Relaxed structures from a DFT study of these cases:
- Ga in place of one Al atom in the top plane of the Al/Sc-terminated Al3Sc(111) surface
- Ga in place of one Al atom 2.5 Å below the Al/Sc-terminated Al3Sc(111) surface
- Ga in place of one Al atom 4.9 Å below the Al/Sc-terminated Al3Sc(111) surface

They can include metastable forms, forms that only their symmetry keeps from distorting, and reference structures, such as a clean host or a free molecule. Many lattices were held, and may come from another functional. Learned potentials proposed many of the starting structures, and made any amorphous part.

A slab (53 Al, 1 Ga and 18 Sc atoms), relaxed in rev-vdW-DF2 with the first 24 atoms held:
72
Lattice="10.0212 0 0 -5.0106 8.6786 0 0 0 25.3" pbc="T T F"
Sc 3.34 0 5.5
Al 8.351 0 5.5
Al 0.835 1.446 5.5
Al 5.846 1.446 5.5
Sc -1.67 2.893 5.5
Al 3.34 2.893 5.5
Al 0.835 4.339 5.5
Al 5.846 4.339 5.5
Al -1.67 5.786 5.5
Sc 3.34 5.786 5.5
Al -4.176 7.232 5.5
Al 0.835 7.232 5.5
Al 1.67 0 7.862
Sc 6.681 0 7.862
Al -0.835 1.446 7.862
Al 4.176 1.446 7.862
Sc 1.67 2.893 7.862
Al 6.681 2.893 7.862
Al -0.835 4.339 7.862
Al 4.175 4.339 7.862
Sc -3.34 5.786 7.862
Al 1.67 5.786 7.862
Al -0.835 7.232 7.862
Al 4.175 7.232 7.862
Sc 0 0 10.236
Al 5.016 0 10.243
Al 7.516 1.447 10.239
Al 2.503 1.451 10.242
Al 0.007 2.893 10.242
Sc 5.011 2.893 10.236
Al -2.508 4.345 10.242
Al 2.506 4.34 10.239
Sc 0.001 5.787 10.236
Al 5.016 5.786 10.243
Al -2.505 7.233 10.239
Al 2.503 7.237 10.243
Sc 3.341 0.001 12.622
Al 8.349 -0.001 12.609
Al 0.83 1.437 12.616
Al 5.846 1.444 12.609
Sc -1.668 2.896 12.618
Al 3.343 2.891 12.61
Al 0.836 4.338 12.606
Al 5.841 4.33 12.616
Al -1.671 5.786 12.606
Sc 3.342 5.786 12.622
Al 0.831 7.224 12.619
Al 5.843 7.233 12.61
Sc 1.671 2.889 14.946
Sc 6.679 5.783 14.947
Sc 6.682 0 14.958
Al 4.166 1.423 15.029
Al -0.848 1.472 15.014
Al 6.711 2.893 15.014
Al -0.844 4.321 15.02
Al 4.161 4.36 15.025
Al 1.698 5.781 15.017
Al 4.161 7.211 15.029
Al -0.852 7.253 15.017
Al -3.314 8.675 15.024
Sc 10.003 0.011 17.303
Sc 5.032 2.881 17.302
Sc 0.002 5.785 17.299
Al 2.515 1.431 17.501
Al -0.011 2.904 17.486
Al -2.485 4.332 17.488
Al 2.526 4.347 17.535
Al 4.996 5.785 17.502
Al 2.508 7.195 17.483
Al -2.506 7.253 17.534
Al -0.031 8.661 17.483
Ga 7.533 1.473 17.571

A slab (53 Al, 1 Ga and 18 Sc atoms), relaxed in rev-vdW-DF2 with the first 24 atoms held:
72
Lattice="10.0212 0 0 -5.0106 8.6786 0 0 0 25.3" pbc="T T F"
Sc 3.34 0 5.5
Al 8.351 0 5.5
Al 0.835 1.446 5.5
Al 5.846 1.446 5.5
Sc -1.67 2.893 5.5
Al 3.34 2.893 5.5
Al 0.835 4.339 5.5
Al 5.846 4.339 5.5
Al -1.67 5.786 5.5
Sc 3.34 5.786 5.5
Al -4.176 7.232 5.5
Al 0.835 7.232 5.5
Al 1.67 0 7.862
Sc 6.681 0 7.862
Al -0.835 1.446 7.862
Al 4.176 1.446 7.862
Sc 1.67 2.893 7.862
Al 6.681 2.893 7.862
Al -0.835 4.339 7.862
Al 4.175 4.339 7.862
Sc -3.34 5.786 7.862
Al 1.67 5.786 7.862
Al -0.835 7.232 7.862
Al 4.175 7.232 7.862
Sc 0 0 10.237
Al 5.016 0 10.242
Al 7.517 1.447 10.242
Al 2.501 1.452 10.243
Al 0.004 2.892 10.243
Sc 5.011 2.893 10.237
Al -2.507 4.342 10.242
Al 2.506 4.338 10.239
Sc 0 5.786 10.233
Al 5.018 5.785 10.243
Al -2.506 7.232 10.239
Al 2.503 7.237 10.242
Sc 3.339 0.001 12.619
Al 0.827 1.439 12.62
Al 5.844 1.445 12.61
Sc -1.668 2.896 12.631
Al 3.339 2.891 12.612
Al 0.838 4.339 12.596
Al 5.844 4.329 12.62
Al -1.671 5.788 12.597
Sc 3.342 5.785 12.618
Al 0.83 7.223 12.613
Al 5.845 7.229 12.612
Al 3.34 8.676 12.61
Sc 1.667 8.673 14.949
Al 4.155 1.426 15.025
Al 9.165 1.453 15.024
Sc 1.651 2.899 14.954
Al 6.697 2.878 15.024
Ga -0.857 4.301 15.032
Al 4.161 4.358 15.019
Sc -3.325 5.772 14.954
Al 1.71 5.789 15.009
Al 4.168 7.204 15.026
Al -0.852 7.268 15.01
Al -3.317 8.675 15.019
Sc 5.006 2.886 17.3
Sc -0.011 5.765 17.261
Sc 5.008 8.671 17.3
Al 2.51 1.423 17.499
Al 7.519 1.452 17.547
Al -0.022 2.878 17.53
Al 7.515 4.312 17.531
Al 2.509 4.353 17.527
Al 4.99 5.778 17.499
Al -2.495 7.241 17.527
Al 2.509 7.206 17.495
Al -0.024 8.668 17.495

A slab (53 Al, 1 Ga and 18 Sc atoms), relaxed in rev-vdW-DF2 with the first 24 atoms held:
72
Lattice="10.0212 0 0 -5.0106 8.6786 0 0 0 25.3" pbc="T T F"
Sc 3.34 0 5.5
Al 8.351 0 5.5
Al 0.835 1.446 5.5
Al 5.846 1.446 5.5
Sc -1.67 2.893 5.5
Al 3.34 2.893 5.5
Al 0.835 4.339 5.5
Al 5.846 4.339 5.5
Al -1.67 5.786 5.5
Sc 3.34 5.786 5.5
Al -4.176 7.232 5.5
Al 0.835 7.232 5.5
Al 1.67 0 7.862
Sc 6.681 0 7.862
Al -0.835 1.446 7.862
Al 4.176 1.446 7.862
Sc 1.67 2.893 7.862
Al 6.681 2.893 7.862
Al -0.835 4.339 7.862
Al 4.175 4.339 7.862
Sc -3.34 5.786 7.862
Al 1.67 5.786 7.862
Al -0.835 7.232 7.862
Al 4.175 7.232 7.862
Sc 0 0.001 10.234
Al 5.017 0.001 10.241
Al 7.514 1.448 10.24
Al 2.503 1.452 10.241
Al 0.005 2.893 10.244
Sc 5.015 2.9 10.248
Al -2.504 4.347 10.233
Al 2.508 4.339 10.24
Sc 0.001 5.786 10.234
Al 5.017 5.791 10.233
Al -2.504 7.234 10.237
Al 2.503 7.236 10.244
Sc 3.341 0.001 12.619
Al 0.824 1.441 12.613
Al 5.842 1.433 12.61
Al 3.331 2.884 12.61
Sc 8.334 2.901 12.619
Al 0.833 4.336 12.605
Ga 5.84 4.329 12.618
Al -1.659 5.791 12.601
Sc 3.356 5.776 12.619
Al -4.176 7.245 12.601
Al 0.836 7.219 12.614
Al 3.339 8.675 12.605
Sc 1.667 2.89 14.947
Sc 6.673 5.773 14.922
Sc 1.67 8.674 14.947
Al 4.162 1.422 15.025
Al 9.169 1.467 15.012
Al 6.71 2.879 15.032
Al -0.853 4.317 15.019
Al 4.149 4.358 15.032
Al 1.696 5.781 15.012
Al 4.166 7.206 15.019
Al -0.854 7.252 15.016
Al -3.314 8.672 15.016
Sc 0 0 17.292
Sc 5.01 2.892 17.299
Sc 0 5.786 17.292
Al 4.992 0.001 17.494
Al 2.515 1.431 17.495
Al 7.527 1.464 17.536
Al -0.022 2.894 17.489
Al -2.497 4.327 17.491
Al 2.515 4.358 17.535
Al 4.995 5.787 17.49
Al -2.497 7.247 17.526
Al 2.517 7.214 17.489
